Relaxed crystal structures

Ba3ZnB5O10(PO4) (Pmn21), relaxed in r2SCAN+rVV10:
{"group": "Pmn2_1", "cell": {"a": 10.338, "b": 7.042, "c": 8.171}, "sites": [["Ba", "2a", 0, 0.0294, 0], ["Ba", "4b", 0.2301, 0.4345, 0.2136], ["Zn", "2a", 0, 0.241, 0.61], ["B", "2a", 0, 0.5904, 0.4354], ["B", "4b", 0.1222, 0.8982, 0.4521], ["B", "4b", 0.2388, 0.0527, 0.7019], ["P", "2a", 0, 0.5681, 0.9362], ["O", "2a", 0, 0.3903, 0.046], ["O", "2a", 0, 0.3993, 0.4164], ["O", "2a", 0, 0.5224, 0.7523], ["O", "2a", 0, 0.969, 0.5148], ["O", "4b", 0.116, 0.6872, 0.4341], ["O", "4b", 0.1236, 0.6834, 0.9766], ["O", "4b", 0.1548, 0.1911, 0.7406], ["O", "4b", 0.1521, 0.9884, 0.294], ["O", "4b", 0.2285, 0.9298, 0.5696]]}

Ba2PbB6O12 (R-3c), relaxed in r2SCAN+rVV10:
{"group": "R-3c", "cell": {"a": 7.211, "c": 36.442}, "sites": [["Ba", "12c", 0, 0, 0.1471], ["Pb", "6a", 0, 0, 0.25], ["B", "36f", 0.0385, 0.2135, 0.4594], ["O", "36f", 0.0075, 0.2649, 0.7963], ["O", "36f", 0.0368, 0.2071, 0.5423]]}

Ba3B6O11F2 (P21), relaxed in r2SCAN+rVV10:
{"group": "P2_1", "cell": {"a": 6.54, "b": 8.501, "c": 9.634, "beta": 101.09}, "sites": [["Ba", "2a", 0.0058, 0, 0.241], ["Ba", "2a", 0.436, 0.1545, 0.9634], ["Ba", "2a", 0.4372, 0.6441, 0.4593], ["B", "2a", 0.0063, 0.3194, 0.4516], ["B", "2a", 0.079, 0.6273, 0.1365], ["B", "2a", 0.0841, 0.8529, 0.9344], ["B", "2a", 0.0938, 0.0954, 0.6337], ["B", "2a", 0.2872, 0.3805, 0.2036], ["B", "2a", 0.3112, 0.8586, 0.733], ["O", "2a", 0.0042, 0.6766, 0.2655], ["O", "2a", 0.0534, 0.4763, 0.4491], ["O", "2a", 0.0582, 0.0224, 0.9589], ["O", "2a", 0.114, 0.2908, 0.1582], ["O", "2a", 0.1237, 0.7731, 0.0704], ["O", "2a", 0.1448, 0.2193, 0.5326], ["O", "2a", 0.176, 0.7598, 0.6241], ["O", "2a", 0.2653, 0.8221, 0.8696], ["O", "2a", 0.2836, 0.5404, 0.1876], ["O", "2a", 0.29, 0.0231, 0.6946], ["O", "2a", 0.4684, 0.3049, 0.2658], ["F", "2a", 0.359, 0.4374, 0.8867], ["F", "2a", 0.3685, 0.9302, 0.3849]]}

Ba2MgB6O12 (R-3), relaxed in r2SCAN+rVV10:
{"group": "R-3", "cell": {"a": 7.055, "c": 16.38}, "sites": [["Ba", "6c", 0, 0, 0.213], ["Mg", "3a", 0, 0, 0], ["B", "18f", 0.0559, 0.2251, 0.5884], ["O", "18f", 0.0029, 0.7663, 0.0796], ["O", "18f", 0.0529, 0.2158, 0.4111]]}

Ba(BF4)F (Pmn21), relaxed in r2SCAN+rVV10:
{"group": "Pmn2_1", "cell": {"a": 4.962, "b": 8.408, "c": 4.446}, "sites": [["Ba", "2a", 0, 0.16, 0], ["B", "2a", 0, 0.6386, 0.0958], ["F", "2a", 0, 0.4841, -0.0057], ["F", "2a", 0, 0.6483, 0.4086], ["F", "2a", 0, 0.9804, 0.4974], ["F", "4b", 0.2294, 0.7213, 0.9899]]}

Ba6SrZr(BO3)6 (R-3), relaxed in r2SCAN+rVV10:
{"group": "R-3", "cell": {"a": 12.885, "c": 9.603}, "sites": [["Ba", "18f", 0.0364, 0.4685, 0.3092], ["Sr", "3a", 0, 0, 0], ["Zr", "3b", 0, 0, 0.5], ["B", "18f", 0.061, 0.1928, 0.2428], ["O", "18f", 0.0113, 0.2588, 0.1976], ["O", "18f", 0.0349, 0.8678, 0.1606], ["O", "18f", 0.0438, 0.153, 0.3825]]}
